Computed properties of Lu2NiZnSi2 (Pmm2)

This crystal was derived from Y2NiZnSi2 (Pmm2; itself a constructed crystal) by replacing Y by Lu.

The geometry is from r2SCAN (500 eV cutoff) under symmetry constraints. Values from PBEsol follow a separate relaxation.

Computing times, on virtual CPUs of a shared AMD EPYC server
Method | k-points | One run
r2SCAN | 10×10×6 | 2.4 min on 1 CPU
PBEsol | 10×10×6 | 89 s on 1 CPU
r2SCAN+rVV10 | 10×10×6 | 85 s on 1 CPU
HSE06 | 8×8×5 | 1.9 min on 4 CPUs
HISS | 8×8×5 | 1.9 min on 4 CPUs
One run is the wall time to compute the 6-atom cell from scratch, at fixed geometry with those k-points, plus any analysis of its bands, orbitals and charges, which differs between methods.

The properties listed below are for a state with no moment on Ni. The plasma energy is the unscreened one, from the bands' slopes on the Fermi surface, which was sampled on a fine grid of its own, and not on the k-mesh. It is not the plasmon's energy, which is shifted by transitions between bands. Among metals that have been measured, Drude fits to optical data mostly come within 10% of such values for simple and noble metals. They are up to about 40% lower for transition metals and their compounds, and lower still for strongly correlated ones. The mean over directions is a root mean square. The product ρλ of resistivity and mean free path follows from the Fermi surface alone, which was sampled on a fine grid of its own, and not on the k-mesh. It assumes one mean free path λ for all electrons, and gives neither ρ nor λ by itself. The smaller it is, the less resistivity a thin film's or wire's surfaces add. As a guide to real films it is rough: among metals that have been measured, fits to resistivity against thickness match it for some, and are larger for most, at times tenfold. The mean over directions is a harmonic one.

Property | r2SCAN | PBEsol
Formation energy (eV/atom) | −0.725 | −0.720
Volume per atom (Å³) | 17.48 | 16.87
Drude plasma energy (mean over directions), in eV | 4.83 | 4.84
Resistivity times mean free path, ρλ (mean over directions), in 10⁻¹⁶ Ω m² | 12.3 | 12.4

It has no band gap in r2SCAN. It has none in HSE06 or HISS either.

At 0 K, the machine-learned potential PET-OMat-S finds no imaginary vibration in a supercell of 24 atoms.

The crystal is orthorhombic (Pmm2). Its primitive cell in POSCAR format:
Lu2NiZnSi2
1.0
3.7153 0 0
0 4.033 0
0 0 7.0003
Si Ni Zn Lu
2 1 1 2
Direct
0.5 0 0.642
0.5 0.5 0.1614
0.5 0 0.3175
0.5 0.5 0.8216
0 0 0.0011
0 0.5 0.4756